Relaxed surfaces of YFe (I41/amd)

Miller indices refer to the conventional cell with roughly a = 4.0 Å, c = 20.9 Å. A slab's termination, or an adsorbate's site, needn't be the most stable one. Unless it was free, the lattice is the bulk crystal's, which may come from another functional.

A (001) slab (4 Fe and 4 Y atoms), relaxed in r2SCAN:
8
Lattice="4.0224 0 0 0 4.0224 0 0 0 23.9782" pbc="T T F"
Y 0 1.006 7.703
Fe 2.011 3.017 8.584
Fe 0 3.017 9.85
Y 2.011 1.006 10.79
Y 0 3.017 13.188
Fe 2.011 1.006 14.128
Fe 2.011 3.017 15.393
Y 0 1.006 16.274
